Relaxed surfaces of SLu2Se2 (R-3m)

Miller indices refer to the conventional cell with roughly a = 3.9 Å, c = 28.3 Å. A slab's termination, or an adsorbate's site, needn't be the most stable one. Unless it was free, the lattice is the bulk crystal's, which may come from another functional.

A (11-20) slab (12 Lu, 6 S and 12 Se atoms), relaxed in r2SCAN+rVV10:
30
Lattice="6.8322 0 0 2.2774 9.4079 0 0 0 25.1015" pbc="T T F"
Se 2.323 1.888 6.933
Se 6.786 7.52 6.933
Lu 4.644 1.2 7.828
Lu 4.465 8.207 7.828
S 0 0 8.112
Se 5.641 3.1 9.441
Se 3.468 6.308 9.441
Lu 1.22 1.867 9.466
Lu 7.89 7.541 9.466
S 3.416 0 9.86
Se 2.351 3.2 11.53
Se 6.758 6.208 11.53
S 0 0 11.623
Lu 4.629 1.761 11.629
Lu 4.48 7.647 11.629
S 3.416 0 13.478
Lu 1.213 1.761 13.473
Lu 7.896 7.647 13.473
Se 5.767 3.2 13.572
Se 3.342 6.208 13.572
S 0 0 15.242
Lu 4.636 1.867 15.635
Lu 4.474 7.541 15.635
Se 2.225 3.1 15.661
Se 6.884 6.308 15.661
S 3.416 0 16.989
Lu 1.228 1.2 17.274
Lu 7.882 8.207 17.274
Se 5.74 1.888 18.168
Se 3.37 7.52 18.168

A (11-20) slab (18 Lu, 9 S and 18 Se atoms), relaxed in r2SCAN+rVV10 with the first 15 atoms held:
45
Lattice="6.8322 0 0 2.2774 9.4079 0 0 0 31.0183" pbc="T T F"
S 3.416 0 13.537
Lu 1.139 1.724 13.537
Se 5.694 3.151 13.537
Se 3.416 6.257 13.537
Lu 7.971 7.683 13.537
S 0 0 15.509
Lu 4.555 1.724 15.509
Se 2.277 3.151 15.509
Se 6.832 6.257 15.509
Lu 4.555 7.683 15.509
S 3.416 0 17.481
Lu 1.139 1.724 17.481
Se 5.694 3.151 17.481
Se 3.416 6.257 17.481
Lu 7.971 7.683 17.481
Se 2.313 1.863 6.926
Se 6.797 7.545 6.926
Lu 4.647 1.191 7.801
Lu 4.462 8.217 7.801
S 0 0 8.134
Se 5.626 3.107 9.414
Se 3.484 6.301 9.414
Lu 1.207 1.873 9.478
Lu 7.903 7.535 9.478
S 3.416 0 9.846
S 0 0 11.625
Lu 4.603 1.76 11.579
Se 2.308 3.161 11.567
Se 6.802 6.247 11.567
Lu 4.507 7.648 11.579
S 0 0 19.394
Lu 4.603 1.76 19.44
Lu 4.507 7.648 19.44
Se 2.308 3.161 19.451
Se 6.802 6.247 19.451
S 3.416 0 21.172
Lu 1.207 1.873 21.541
Lu 7.903 7.535 21.541
Se 5.626 3.107 21.604
Se 3.484 6.301 21.604
S 0 0 22.884
Lu 4.647 1.191 23.217
Lu 4.462 8.217 23.217
Se 2.313 1.863 24.092
Se 6.797 7.545 24.092
